Relaxed point defects in Th2YSeCuO5 (P4/nmm)

Each is one defect in a periodic cell, named by the atoms that it adds and removes. Nearby atoms may have rearranged, and its site needn't be the most stable one. Unless it was free, the lattice is the bulk crystal's, which may come from another functional.

Cu in place of one Y atom (Cu11O50Se10Th20Y9, charge -2), loosely relaxed in r2SCAN:
100
Lattice="7.8714 -3.9357 0 3.9357 7.8714 0 3.9357 0 19.8541" pbc="T T T"
O 4.92 -0.982 0.012
O 6.887 0.986 0.012
O 4.92 2.954 0.011
O 8.855 2.953 0.011
O 2.952 4.921 0.013
O 6.889 4.92 0.011
Th 0.985 0.986 1.442
Th 4.916 0.988 1.453
Th 8.854 0.983 1.45
Th 4.922 4.924 1.45
Th 8.86 4.92 1.453
O 6.889 -2.952 2.787
O 4.92 -0.981 2.822
O 8.854 -0.983 2.785
O 2.95 0.988 2.787
O 6.888 0.987 2.826
O 10.824 0.985 2.824
O 4.922 2.955 2.826
O 8.853 2.953 2.826
O 6.888 4.921 2.826
O 4.922 6.891 2.784
Th 2.951 -0.971 4.277
Th 6.888 -0.991 4.278
Th 2.94 2.951 4.278
Th 6.887 2.954 4.278
Th 10.835 2.955 4.277
O 8.842 -0.858 5.544
O 4.933 6.766 5.544
O 3.052 0.997 5.556
O 6.84 1.003 5.649
O 6.935 4.905 5.648
O 10.722 4.91 5.555
O 4.919 -0.982 5.657
O 10.824 0.986 5.656
O 8.845 2.911 5.65
O 4.931 2.997 5.65
Cu 8.853 -2.95 5.931
Y 4.877 0.993 6.763
Y 8.851 0.951 6.766
Y 8.898 4.914 6.763
Y 4.925 4.956 6.767
Se 6.892 -0.982 8.4
Se 10.835 -0.985 8.405
Se 10.811 2.947 8.408
Se 6.889 2.951 8.448
Se 6.88 6.875 8.401
Cu 4.919 -0.985 9.865
Cu 8.853 -0.988 9.926
Cu 6.812 0.939 9.916
Cu 2.947 0.983 9.923
Cu 10.818 0.979 9.889
Cu 8.896 2.881 9.942
Cu 12.793 2.947 9.93
Cu 4.875 3.02 9.939
Cu 10.822 4.916 9.925
Cu 6.969 4.956 9.921
Se 8.853 -2.957 11.512
Se 4.899 0.99 11.53
Se 8.84 0.959 11.534
Se 4.933 4.939 11.533
Se 8.876 4.907 11.533
Y 6.886 -0.985 13.117
Y 10.822 -0.983 13.116
Y 10.824 2.948 13.119
Y 6.888 2.951 13.119
Y 6.889 6.887 13.117
O 10.822 -2.952 14.254
O 4.92 -0.985 14.259
O 8.854 -0.986 14.26
O 6.885 0.983 14.256
O 10.823 0.983 14.258
O 8.855 2.948 14.26
O 4.92 2.954 14.257
O 12.793 2.951 14.26
O 6.89 4.918 14.258
O 10.824 4.917 14.256
Th 4.919 0.984 15.636
Th 8.856 0.984 15.638
Th 12.791 0.984 15.639
Th 8.858 4.919 15.639
Th 12.791 4.918 15.637
O 10.823 -2.952 17.05
O 8.856 -0.984 17.055
O 6.888 0.985 17.05
O 10.823 0.985 17.057
O 4.919 2.952 17.05
O 8.856 2.952 17.057
O 12.792 2.951 17.058
O 6.888 4.92 17.054
O 10.824 4.919 17.056
O 8.857 6.888 17.05
Th 6.887 -0.983 18.472
Th 10.824 -0.984 18.472
Th 6.886 2.954 18.472
Th 10.823 2.953 18.474
Th 14.762 2.951 18.472
O 10.819 -2.951 19.849
O 12.79 -0.978 19.848
O 6.892 0.986 19.848
O 8.858 6.885 19.849

Cu in place of one Y atom (Cu11O50Se10Th20Y9, charge -1, atomic moments summing to 1 μB), loosely relaxed in r2SCAN:
100
Lattice="7.8714 -3.9357 0 3.9357 7.8714 0 3.9357 0 19.8541" pbc="T T T"
O 6.884 -2.952 0.01
O 4.919 -0.984 0.014
O 8.854 -0.981 0.013
O 2.954 0.985 0.01
O 6.888 0.984 0.015
O 4.919 2.951 0.017
O 8.855 2.953 0.017
O 2.952 4.92 0.012
O 6.886 4.92 0.015
O 4.92 6.885 0.013
Th 0.983 0.984 1.435
Th 4.919 0.985 1.436
Th 8.854 0.984 1.435
Th 4.92 4.919 1.435
Th 8.855 4.919 1.436
O 6.885 -2.952 2.813
O 4.919 -0.984 2.829
O 8.855 -0.981 2.818
O 2.954 0.984 2.813
O 6.887 0.984 2.831
O 10.823 0.984 2.825
O 4.919 2.953 2.835
O 8.855 2.951 2.835
O 6.888 4.919 2.832
O 4.92 6.885 2.818
Th 2.957 -0.993 4.252
Th 6.882 -0.975 4.252
Th 10.814 2.947 4.251
Th 2.96 2.956 4.252
Th 6.887 2.951 4.278
O 4.92 -0.984 5.634
O 8.854 -0.988 5.617
O 2.959 0.985 5.604
O 6.874 0.983 5.639
O 10.823 0.984 5.623
O 8.855 2.937 5.647
O 4.919 2.966 5.648
O 6.901 4.92 5.639
O 10.816 4.918 5.604
O 4.92 6.891 5.616
Cu 8.855 -2.953 5.939
Y 8.861 0.944 6.779
Y 4.879 0.98 6.776
Y 8.895 4.923 6.776
Y 4.914 4.96 6.779
Se 10.854 -0.964 8.394
Se 6.865 -0.945 8.396
Se 10.794 2.932 8.393
Se 6.891 2.954 8.415
Se 6.908 6.854 8.398
Cu 4.922 -0.984 9.921
Cu 8.861 -0.981 9.872
Cu 2.967 0.979 9.891
Cu 10.827 0.983 9.924
Cu 8.87 2.9 9.937
Cu 12.786 2.944 9.868
Cu 4.909 3.003 9.935
Cu 10.818 4.928 9.891
Cu 6.842 0.969 9.956
Cu 6.935 4.934 9.956
Se 8.859 -2.955 11.465
Se 4.894 1.002 11.52
Se 8.841 0.958 11.518
Se 4.932 4.945 11.519
Se 8.885 4.902 11.516
Y 6.889 -0.985 13.116
Y 10.822 -0.983 13.116
Y 6.887 2.952 13.118
Y 10.823 2.951 13.116
Y 6.886 6.889 13.115
O 10.82 -2.951 14.247
O 6.885 0.984 14.248
O 10.822 0.985 14.248
O 6.889 4.92 14.247
O 10.826 4.919 14.247
O 4.919 -0.984 14.252
O 8.854 -0.986 14.254
O 4.919 2.953 14.255
O 8.854 2.951 14.256
O 12.791 2.953 14.254
Th 4.919 0.984 15.639
Th 8.854 0.985 15.638
Th 12.79 0.984 15.638
Th 8.856 4.921 15.637
Th 12.791 4.919 15.638
O 10.822 -2.951 17.053
O 8.855 -0.983 17.058
O 6.887 0.984 17.052
O 10.822 0.985 17.054
O 4.92 2.953 17.055
O 8.855 2.952 17.058
O 12.79 2.952 17.058
O 6.887 4.92 17.053
O 10.823 4.919 17.055
O 8.854 6.887 17.055
Th 6.884 -0.982 18.465
Th 10.826 -0.985 18.465
Th 6.885 2.951 18.465
Th 10.822 2.952 18.465
Th 14.761 2.953 18.465

Th in place of one O atom (Cu10O49Se10Th21Y10, charge +2, atomic moments summing to 1.4 μB), loosely relaxed in r2SCAN:
100
Lattice="7.8714 -3.9357 0 3.9357 7.8714 0 3.9357 0 19.8541" pbc="T T T"
Th 0.976 1 1.302
Th 4.929 1.008 1.303
Th 8.854 1 1.29
Th 4.917 4.917 1.289
Th 8.877 4.922 1.296
O 6.901 -2.943 2.714
O 8.832 -0.965 2.727
O 6.887 1.017 2.736
O 10.823 0.988 2.724
O 4.928 2.972 2.71
O 8.88 2.967 2.739
O 4.925 -0.974 2.795
O 2.947 0.985 2.818
O 6.903 4.934 2.776
O 4.927 6.879 2.787
Th 2.956 -1.011 4.042
Th 6.894 -0.951 4.078
Th 2.941 2.987 4.052
Th 6.908 2.96 4.092
Th 10.83 2.958 4.082
O 4.901 2.902 5.432
O 10.778 4.947 5.426
O 8.876 -0.968 5.473
O 6.959 0.988 5.479
O 10.821 0.988 5.472
O 8.878 2.9 5.479
O 6.882 4.982 5.718
O 4.755 -0.908 5.78
O 5.068 6.963 5.754
Y 8.884 0.972 6.634
Y 8.604 -2.733 6.73
Y 4.746 4.708 6.664
Y 9.004 4.698 6.671
Y 5.2 1.175 6.755
Th 6.878 6.989 7.381
Se 10.815 -1.092 8.155
Se 6.817 -0.949 8.215
Se 10.894 2.917 8.181
Se 6.936 3.036 8.224
Cu 10.805 4.931 9.835
Cu 4.884 2.924 9.852
Cu 10.668 0.408 10.036
Cu 8.301 -0.836 10.073
Cu 2.764 1.508 10.124
Cu 7.021 1.569 10.1
Cu 9.465 2.796 10.09
Se 6.873 6.895 10.12
Cu 5.425 -0.859 10.175
Cu 12.236 2.851 10.179
Cu 6.96 4.373 10.239
Se 8.68 -2.781 11.521
Se 8.86 0.984 11.539
Se 5.077 1.138 11.527
Se 4.742 4.769 11.504
Se 9.003 4.755 11.503
Y 6.887 6.898 13.109
Y 6.891 -0.983 13.167
Y 10.832 -0.968 13.161
Y 6.877 2.949 13.168
Y 10.814 2.972 13.166
O 10.826 -2.95 14.209
O 4.91 -0.978 14.215
O 12.798 2.966 14.21
O 6.884 4.936 14.205
O 8.86 -0.969 14.265
O 6.895 0.987 14.268
O 10.817 0.996 14.258
O 4.919 2.96 14.279
O 8.851 2.954 14.263
O 10.821 4.93 14.277
Th 4.918 0.988 15.614
Th 8.857 0.992 15.63
Th 12.794 0.999 15.607
Th 8.85 4.93 15.611
Th 12.798 4.929 15.611
O 10.828 -2.943 17.011
O 8.859 -0.979 17.042
O 6.884 0.988 17.043
O 10.83 0.998 17.03
O 4.921 2.962 17.029
O 8.854 2.966 17.029
O 12.795 2.965 17.012
O 6.886 4.93 17.011
O 10.825 4.933 17.036
O 8.858 6.894 17.022
Th 6.892 -0.977 18.395
Th 10.829 -0.971 18.383
Th 6.885 2.96 18.382
Th 10.825 2.967 18.38
Th 14.763 2.961 18.377
O 10.83 -2.943 19.796
O 8.862 -0.973 19.834
O 12.792 -0.976 19.809
O 6.891 0.996 19.84
O 10.822 0.998 19.809
O 8.857 2.961 19.8
O 12.798 2.966 19.801
O 6.89 4.93 19.798
O 10.829 4.928 19.827
O 8.857 6.899 19.823

Th in place of one O atom (Cu10O49Se10Th21Y10, charge +4, atomic moments summing to 1.3 μB), loosely relaxed in r2SCAN:
100
Lattice="7.8714 -3.9357 0 3.9357 7.8714 0 3.9357 0 19.8541" pbc="T T T"
Th 8.861 1.034 1.245
Th 0.985 1.014 1.264
Th 4.931 1.026 1.27
Th 4.919 4.941 1.252
Th 8.879 4.939 1.263
O 6.925 -2.918 2.724
O 8.849 -0.93 2.718
O 10.811 1.038 2.736
O 6.89 1.056 2.738
O 4.918 3.009 2.723
O 4.955 -0.959 2.804
O 8.886 2.995 2.761
O 6.908 4.913 2.78
O 4.916 6.885 2.791
O 2.96 1.017 2.873
Th 2.959 -1.022 3.969
Th 6.943 -0.919 4.009
Th 2.953 3.067 3.988
Th 6.879 2.953 4.075
Th 10.804 3.033 4.05
O 6.715 -2.805 5.459
O 8.937 -0.924 5.497
O 7.009 0.962 5.5
O 10.942 1.046 5.494
O 4.845 2.713 5.466
O 8.859 2.954 5.488
O 5.432 7.643 5.663
O 6.687 5.051 5.765
O 4.493 -0.754 5.896
Y 8.959 1.049 6.614
Y 8.865 4.775 6.682
Y 8.409 -2.545 6.814
Y 5.336 1.078 6.838
Y 4.716 4.448 6.808
Th 6.641 6.984 7.487
Se 2.97 2.55 8.134
Se 11.07 2.893 8.099
Se 7.034 2.957 8.23
Se 6.67 -0.965 8.328
Cu 4.912 2.848 9.806
Cu 10.817 4.852 9.803
Cu 10.637 0.202 9.989
Cu 9.612 2.67 10.011
Cu 8.253 -0.904 10.107
Cu 7.025 1.529 10.138
Cu 6.923 4.327 10.231
Se 6.863 6.817 10.177
Cu 2.839 1.431 10.286
Cu 12.246 2.844 10.261
Cu 5.393 -1.008 10.383
Se 9.016 4.621 11.43
Se 4.696 4.671 11.414
Se 8.665 -2.817 11.515
Se 8.895 0.931 11.477
Se 5.08 1.1 11.519
Y 6.893 6.906 13.131
Y 6.896 -0.993 13.179
Y 10.833 -0.974 13.175
Y 6.873 2.947 13.166
Y 10.814 2.967 13.171
O 10.829 -2.951 14.207
O 4.915 -0.983 14.201
O 8.86 -0.973 14.249
O 6.899 0.984 14.243
O 10.821 0.993 14.235
O 8.847 2.947 14.238
O 12.8 2.96 14.19
O 6.885 4.934 14.176
O 4.923 2.96 14.262
O 10.819 4.922 14.261
Th 4.924 0.991 15.603
Th 8.859 0.995 15.613
Th 12.794 1.002 15.592
Th 8.849 4.93 15.594
Th 12.798 4.93 15.602
O 10.831 -2.934 17.005
O 8.861 -0.974 17.03
O 6.888 0.997 17.033
O 10.832 1.005 17.016
O 4.924 2.968 17.017
O 8.855 2.972 17.015
O 12.797 2.971 17.001
O 6.887 4.937 16.996
O 10.825 4.941 17.024
O 8.861 6.899 17.01
Th 14.768 2.976 18.348
Th 6.896 -0.968 18.37
Th 10.832 -0.96 18.361
Th 6.886 2.972 18.359
Th 10.824 2.978 18.352
O 10.836 -2.929 19.801
O 8.864 -0.955 19.836
O 12.796 -0.957 19.807
O 10.823 1.016 19.808
O 8.858 2.976 19.801
O 12.8 2.988 19.797
O 6.894 4.949 19.793
O 10.832 4.945 19.825
O 8.862 6.918 19.818
O 6.896 1.011 19.85

Th in place of one O atom (Cu10O49Se10Th21Y10, charge +6), loosely relaxed in r2SCAN:
100
Lattice="7.8714 -3.9357 0 3.9357 7.8714 0 3.9357 0 19.8541" pbc="T T T"
O 4.796 -0.863 0.015
O 6.984 0.884 0.044
O 1.451 2.622 0.034
O 8.822 2.925 0.007
O 6.853 4.812 0.027
O 3.103 5.107 0.021
O 4.899 2.828 0.052
Th 8.863 4.91 1.55
Th 5.05 0.985 1.64
Th 8.931 0.99 1.575
Th 4.984 4.903 1.597
Th 0.932 0.993 1.798
O 2.999 0.994 2.792
O 8.897 2.928 2.836
O 6.854 -2.965 2.925
O 4.97 -0.982 2.876
O 8.855 -0.952 2.924
O 6.944 0.996 2.879
O 10.864 0.958 2.866
O 4.983 2.972 2.884
O 6.943 4.927 2.869
O 4.933 6.851 2.909
Th 2.997 -0.998 4.389
Th 6.901 -0.977 4.43
Th 10.836 2.929 4.413
Th 2.992 2.968 4.394
Th 6.93 2.955 4.394
O 4.938 -0.983 5.721
O 8.887 -0.987 5.72
O 2.98 0.984 5.663
O 6.907 0.988 5.711
O 10.849 0.975 5.712
O 8.88 2.944 5.709
O 4.95 2.959 5.702
O 6.924 4.922 5.698
O 10.85 4.912 5.716
O 4.953 6.881 5.704
Y 8.89 -2.96 6.858
Y 4.936 0.996 6.866
Y 8.876 0.974 6.878
Y 4.957 4.921 6.867
Y 8.883 4.916 6.877
Se 6.879 -0.979 8.412
Se 10.843 -0.998 8.418
Se 10.83 2.944 8.395
Se 6.889 2.951 8.409
Se 6.909 6.903 8.42
Cu 8.856 -0.977 9.893
Cu 6.861 0.984 9.916
Cu 10.787 0.988 9.889
Cu 4.931 2.936 9.943
Cu 12.797 2.923 9.889
Cu 8.863 2.964 9.892
Cu 6.877 4.917 9.896
Cu 10.827 4.911 9.891
Cu 4.927 -0.98 9.954
Cu 2.95 0.989 9.957
Se 8.817 -2.96 11.441
Se 4.882 4.923 11.449
Se 4.928 0.983 11.495
Se 8.833 0.991 11.458
Se 8.836 4.891 11.45
Y 6.923 -1.026 12.909
Y 10.713 -0.909 12.892
Y 6.91 2.99 12.934
Y 6.776 6.785 12.87
Y 10.788 2.935 12.976
O 10.729 -2.976 14.003
O 4.87 -1.024 14.042
O 4.847 2.974 14.082
O 10.808 4.924 14.133
O 8.824 -0.974 14.176
O 6.87 0.988 14.205
O 10.766 0.983 14.208
O 12.757 2.913 14.176
O 8.832 2.95 14.175
O 6.851 4.891 14.168
Th 4.791 0.959 15.041
Th 8.861 4.931 15.442
Th 12.76 4.889 15.437
Th 8.84 1.003 15.502
Th 12.761 0.96 15.482
O 10.802 -2.963 16.929
O 10.843 4.797 16.948
O 8.828 -1.023 16.966
O 10.739 0.968 17.031
O 12.715 2.884 17.024
O 5.001 2.967 17.038
O 8.879 3.006 16.957
O 6.909 5.047 16.972
O 8.972 6.971 16.985
O 7.039 1.006 17.654
Th 4.87 1.051 18.243
Th 7.009 -1.35 18.368
Th 10.531 -0.777 18.434
Th 10.799 2.887 18.448
Th 14.455 2.889 18.4
Th 7.175 3.286 18.408
O 10.824 -2.869 19.809
O 5.313 -0.555 19.848

Th in place of one O atom (Cu10O49Se10Th21Y10, charge -2), loosely relaxed in r2SCAN:
100
Lattice="7.8714 -3.9357 0 3.9357 7.8714 0 3.9357 0 19.8541" pbc="T T T"
Th 0.93 0.968 1.067
Th 8.824 0.97 1.411
Th 4.948 4.94 1.421
Th 8.894 4.903 1.39
Th 4.726 0.979 1.552
O 10.802 1.072 2.729
O 5.063 3.014 2.738
O 7.008 4.851 2.746
O 6.951 -2.977 2.791
O 5.016 -1.107 2.81
O 6.856 0.982 2.822
O 8.873 2.926 2.821
O 4.882 6.937 2.814
O 8.767 -0.932 2.852
Th 1.873 1.084 3.674
Th 6.922 2.898 4.235
Th 6.855 -0.957 4.253
Th 10.869 2.968 4.27
Th 3.351 3.381 4.311
Th 7.023 6.542 4.278
O 8.881 -0.963 5.632
O 4.941 -1.06 5.714
O 6.888 0.958 5.657
O 8.885 2.902 5.66
O 7.081 4.82 5.732
O 10.803 4.92 5.7
O 4.971 7.032 5.702
O 2.873 1.042 5.758
O 10.806 1.087 5.846
O 5.028 2.924 5.797
Y 4.863 0.943 6.703
Y 5.023 5.02 6.658
Y 8.823 0.953 6.777
Y 8.806 -2.878 6.867
Y 8.947 4.832 6.852
Se 6.885 -0.959 8.436
Se 10.81 -0.979 8.434
Se 6.922 2.916 8.444
Se 6.92 6.887 8.416
Se 10.837 2.974 8.464
Cu 2.931 0.994 9.937
Cu 10.819 0.975 9.946
Cu 12.839 2.948 9.938
Cu 4.924 2.967 9.927
Cu 6.89 4.911 9.922
Cu 4.917 -0.988 9.97
Cu 8.856 -0.995 9.958
Cu 6.895 0.985 10.005
Cu 8.857 2.958 9.973
Cu 10.821 4.935 9.954
Se 8.844 -2.961 11.517
Se 4.898 0.991 11.499
Se 8.868 0.975 11.521
Se 4.923 4.922 11.5
Se 8.845 4.929 11.518
Y 6.869 -0.986 13.095
Y 10.798 -0.991 13.096
Y 10.809 2.947 13.095
Y 6.864 2.955 13.091
Y 6.873 6.88 13.098
O 10.803 -2.958 14.198
O 4.906 -0.989 14.205
O 8.834 -0.99 14.214
O 6.867 0.986 14.182
O 10.804 0.981 14.206
O 12.773 2.944 14.212
O 4.898 2.95 14.2
O 8.838 2.952 14.206
O 6.869 4.914 14.209
O 10.809 4.913 14.207
Th 4.9 0.984 15.612
Th 8.823 0.99 15.597
Th 12.763 0.971 15.602
Th 8.848 4.917 15.604
Th 12.775 4.905 15.608
O 6.871 0.982 16.945
O 10.792 -2.959 16.973
O 8.834 -0.983 16.992
O 10.785 0.988 17
O 12.762 2.928 17.005
O 4.889 2.958 16.986
O 8.839 2.954 17.008
O 6.871 4.912 16.979
O 10.814 4.903 17
O 8.836 6.875 16.98
Th 6.901 -1.013 18.411
Th 10.767 -0.932 18.409
Th 14.713 2.905 18.378
Th 6.899 2.965 18.428
Th 10.781 2.931 18.481
O 6.878 0.971 19.647
O 10.809 -2.967 19.71
O 12.744 -0.959 19.744
O 8.828 6.854 19.735
O 8.839 -1.008 19.821
O 10.79 0.986 19.83
O 12.782 2.936 19.825
O 8.822 2.968 19.833
O 6.864 4.929 19.797
O 10.819 4.9 19.816

Th in place of one O atom (Cu10O49Se10Th21Y10, charge -4, atomic moments summing to 1.4 μB), loosely relaxed in r2SCAN:
100
Lattice="7.8714 -3.9357 0 3.9357 7.8714 0 3.9357 0 19.8541" pbc="T T T"
O 4.901 -1.057 0
O 6.867 4.865 0.013
Th 8.818 0.896 1.342
Th 4.893 4.814 1.346
Th 0.956 0.887 1.356
Th 4.897 0.899 1.36
Th 8.847 4.811 1.352
O 6.87 -3.101 2.696
O 8.802 -1.098 2.686
O 10.793 0.843 2.711
O 6.853 0.87 2.703
O 4.895 2.844 2.69
O 4.871 -1.119 2.761
O 2.911 0.831 2.776
O 8.85 2.832 2.75
O 6.873 4.78 2.793
O 4.903 6.736 2.779
Th 6.824 -1.155 4.11
Th 2.913 2.811 4.092
Th 6.9 2.813 4.177
Th 10.816 2.758 4.173
Th 6.85 6.692 4.166
O 8.814 -1.179 5.357
O 6.914 0.753 5.369
O 10.782 0.78 5.438
O 4.893 2.775 5.36
O 10.731 4.712 5.393
O 8.84 2.668 5.48
O 4.794 -1.18 5.643
O 6.866 4.761 5.742
O 4.971 6.705 5.67
Y 5.018 0.88 6.497
Y 8.632 -3.009 6.605
Y 8.835 0.674 6.657
Y 4.723 4.499 6.778
Y 8.976 4.487 6.784
Th 6.842 6.788 7.611
Se 2.885 2.507 7.902
Se 6.833 2.043 8.141
Se 10.576 2.428 8.345
Se 7.107 -1.737 8.488
Cu 6.886 4.262 9.064
Cu 5.134 0.375 9.338
Cu 8.849 5.731 9.432
Cu 12.511 4.361 9.476
Cu 4.86 5.622 9.501
Cu 10.533 0.279 9.734
Cu 9.065 3.365 10.028
Cu 10.759 -2.182 10.205
Cu 4.945 3.292 10.317
Se 6.806 7.115 10.26
Cu 7.057 1.954 10.47
Se 8.994 1.035 11.499
Se 5.026 1.214 11.677
Se 8.785 -2.696 11.759
Se 9.025 5 11.808
Se 12.633 1.168 11.927
Y 6.915 -0.913 13.113
Y 10.796 -0.87 13.113
Y 6.88 3.103 13.122
Y 10.8 3.055 13.127
Y 6.836 6.963 13.136
O 10.825 -2.872 14.309
O 4.912 -0.901 14.304
O 6.892 1.071 14.29
O 4.902 3.024 14.343
O 8.838 3.022 14.324
O 8.849 -0.902 14.351
O 10.773 1.068 14.376
O 12.772 3.033 14.375
O 6.878 5.026 14.355
O 10.827 5.015 14.387
Th 4.914 1.034 15.593
Th 8.83 1.04 15.62
Th 12.763 1.03 15.621
Th 8.848 4.977 15.615
Th 12.788 4.973 15.624
O 10.817 -2.951 17.07
O 8.836 -0.965 17.1
O 6.864 0.985 17.079
O 10.806 0.988 17.097
O 4.901 2.971 17.079
O 8.836 2.98 17.078
O 12.775 2.969 17.099
O 6.868 4.923 17.084
O 10.81 4.923 17.109
O 8.844 6.903 17.079
Th 6.872 -1.009 18.424
Th 10.806 -1.008 18.413
Th 6.864 2.933 18.41
Th 10.801 2.93 18.416
Th 14.743 2.928 18.409
O 10.804 -3.007 19.824
O 12.769 -1.054 19.822
O 6.865 0.932 19.847
O 10.794 0.932 19.831
O 8.831 2.883 19.822
O 12.77 2.885 19.839
O 6.866 4.869 19.831
O 8.837 6.818 19.846

Th in place of one O atom (Cu10O49Se10Th21Y10, charge +3, atomic moments summing to 0.8 μB), loosely relaxed in r2SCAN:
100
Lattice="7.8714 -3.9357 0 3.9357 7.8714 0 3.9357 0 19.8541" pbc="T T T"
Th 0.978 0.997 1.29
Th 4.931 1.005 1.295
Th 8.855 1.004 1.27
Th 4.918 4.917 1.272
Th 8.878 4.92 1.283
O 6.909 -2.941 2.728
O 8.838 -0.958 2.735
O 6.889 1.013 2.747
O 10.82 0.994 2.73
O 4.923 2.975 2.721
O 4.931 -0.983 2.82
O 8.882 2.969 2.752
O 6.903 4.919 2.78
O 4.925 6.872 2.803
O 2.947 0.983 2.858
Th 2.953 -1.042 4.012
Th 2.948 3.012 4.023
Th 6.914 -0.95 4.067
Th 6.903 2.94 4.088
Th 10.82 2.974 4.071
O 8.896 -0.981 5.489
O 6.968 0.969 5.503
O 10.848 1.001 5.476
O 4.886 2.855 5.453
O 8.878 2.893 5.488
O 10.745 4.969 5.452
O 6.857 4.975 5.712
O 5.152 7.069 5.804
O 4.644 -0.844 5.859
Y 8.906 0.972 6.64
Y 4.741 4.662 6.689
Y 8.976 4.68 6.693
Y 8.55 -2.687 6.775
Y 5.236 1.178 6.801
Th 6.837 6.889 7.424
Se 10.805 -1.096 8.158
Se 6.746 -0.959 8.232
Se 10.947 2.926 8.174
Se 6.962 3.024 8.223
Cu 4.889 2.939 9.832
Cu 10.816 4.932 9.832
Cu 10.667 0.429 10.011
Cu 8.294 -0.831 10.053
Cu 2.8 1.505 10.149
Cu 7.021 1.579 10.112
Cu 9.478 2.803 10.065
Se 6.874 6.897 10.129
Cu 12.23 2.87 10.238
Cu 6.962 4.372 10.238
Cu 5.429 -0.89 10.255
Se 8.683 -2.768 11.5
Se 8.866 0.984 11.512
Se 5.074 1.155 11.507
Se 9.01 4.744 11.485
Se 4.738 4.755 11.479
Y 6.887 6.898 13.111
Y 6.894 -0.985 13.165
Y 10.834 -0.967 13.159
Y 6.875 2.95 13.166
Y 10.814 2.973 13.163
O 10.827 -2.95 14.196
O 4.911 -0.978 14.199
O 8.861 -0.969 14.248
O 6.895 0.988 14.248
O 10.818 0.997 14.24
O 8.85 2.954 14.243
O 12.799 2.965 14.193
O 6.884 4.938 14.191
O 4.919 2.961 14.264
O 10.823 4.93 14.261
Th 4.919 0.988 15.6
Th 8.858 0.993 15.615
Th 12.793 0.999 15.595
Th 8.85 4.93 15.598
Th 12.798 4.929 15.598
O 10.828 -2.943 17.002
O 8.859 -0.979 17.032
O 6.885 0.988 17.034
O 10.83 0.997 17.019
O 4.921 2.961 17.02
O 8.854 2.966 17.017
O 12.795 2.965 17.001
O 6.886 4.929 17
O 10.825 4.933 17.024
O 8.859 6.894 17.012
Th 6.893 -0.977 18.381
Th 10.829 -0.972 18.369
Th 6.885 2.96 18.368
Th 10.824 2.967 18.363
Th 14.764 2.961 18.36
O 10.832 -2.945 19.8
O 8.863 -0.973 19.84
O 12.792 -0.977 19.812
O 10.821 0.999 19.811
O 8.857 2.958 19.803
O 12.799 2.968 19.8
O 6.892 4.93 19.795
O 10.83 4.928 19.825
O 8.859 6.9 19.824
O 6.892 0.996 19.851

Th in place of one O atom (Cu10O49Se10Th21Y10, charge +1, atomic moments summing to 0.7 μB), loosely relaxed in r2SCAN:
100
Lattice="7.8714 -3.9357 0 3.9357 7.8714 0 3.9357 0 19.8541" pbc="T T T"
Th 0.977 1.001 1.324
Th 4.925 1.008 1.325
Th 8.857 1 1.314
Th 4.92 4.921 1.313
Th 8.873 4.928 1.321
O 6.899 -2.941 2.715
O 8.834 -0.96 2.731
O 6.883 1.019 2.738
O 10.827 0.983 2.727
O 4.922 2.972 2.709
O 8.879 2.967 2.741
O 4.925 -0.969 2.783
O 2.945 0.99 2.827
O 6.901 4.935 2.783
O 4.932 6.883 2.767
Th 2.954 -1.009 4.089
Th 6.88 -0.946 4.105
Th 10.854 2.949 4.097
Th 2.945 2.986 4.083
Th 6.899 2.966 4.115
O 4.901 2.91 5.434
O 10.781 4.94 5.416
O 8.875 -0.98 5.477
O 6.972 0.989 5.481
O 10.806 0.991 5.474
O 8.879 2.909 5.478
O 4.781 -0.92 5.731
O 6.9 4.98 5.712
O 5.05 6.966 5.697
Y 8.886 0.97 6.631
Y 8.616 -2.767 6.71
Y 8.996 4.726 6.66
Y 4.765 4.753 6.693
Y 5.175 1.157 6.773
Th 6.914 6.915 7.478
Se 10.82 -1.1 8.137
Se 6.852 -0.959 8.186
Se 10.853 2.933 8.157
Se 6.929 3.031 8.215
Cu 4.878 2.915 9.838
Cu 10.804 4.933 9.822
Cu 10.66 0.4 10.019
Cu 10.624 -2.425 10.107
Cu 5.431 -0.802 10.091
Cu 8.296 -0.834 10.073
Cu 7.026 1.573 10.097
Cu 9.463 2.795 10.084
Cu 12.247 2.806 10.097
Cu 6.951 4.368 10.23
Se 6.88 6.898 10.173
Se 8.67 -2.788 11.515
Se 8.865 0.983 11.547
Se 5.089 1.143 11.539
Se 4.733 4.76 11.505
Se 9.007 4.76 11.495
Y 6.886 6.899 13.115
Y 6.888 -0.984 13.153
Y 10.831 -0.969 13.151
Y 6.877 2.951 13.158
Y 10.815 2.974 13.151
O 10.825 -2.949 14.211
O 4.91 -0.978 14.215
O 12.796 2.966 14.21
O 6.884 4.936 14.208
O 8.858 -0.97 14.258
O 6.895 0.988 14.266
O 10.816 0.996 14.255
O 4.918 2.961 14.276
O 8.852 2.954 14.257
O 10.821 4.93 14.274
Th 4.919 0.989 15.615
Th 8.856 0.993 15.627
Th 12.79 0.999 15.608
Th 8.851 4.93 15.611
Th 12.795 4.93 15.611
O 10.827 -2.941 17.011
O 8.858 -0.978 17.038
O 6.884 0.99 17.043
O 10.829 0.997 17.031
O 4.92 2.963 17.029
O 8.854 2.967 17.027
O 12.794 2.965 17.012
O 6.885 4.93 17.011
O 10.824 4.934 17.035
O 8.858 6.894 17.02
Th 6.891 -0.973 18.406
Th 10.827 -0.972 18.397
Th 6.885 2.96 18.396
Th 10.824 2.967 18.391
Th 14.762 2.964 18.388
O 10.828 -2.942 19.802
O 8.861 -0.971 19.831
O 12.791 -0.973 19.813
O 6.889 0.998 19.844
O 10.823 0.999 19.815
O 8.857 2.964 19.801
O 12.796 2.968 19.805
O 6.892 4.933 19.8
O 10.827 4.93 19.828
O 8.856 6.9 19.817
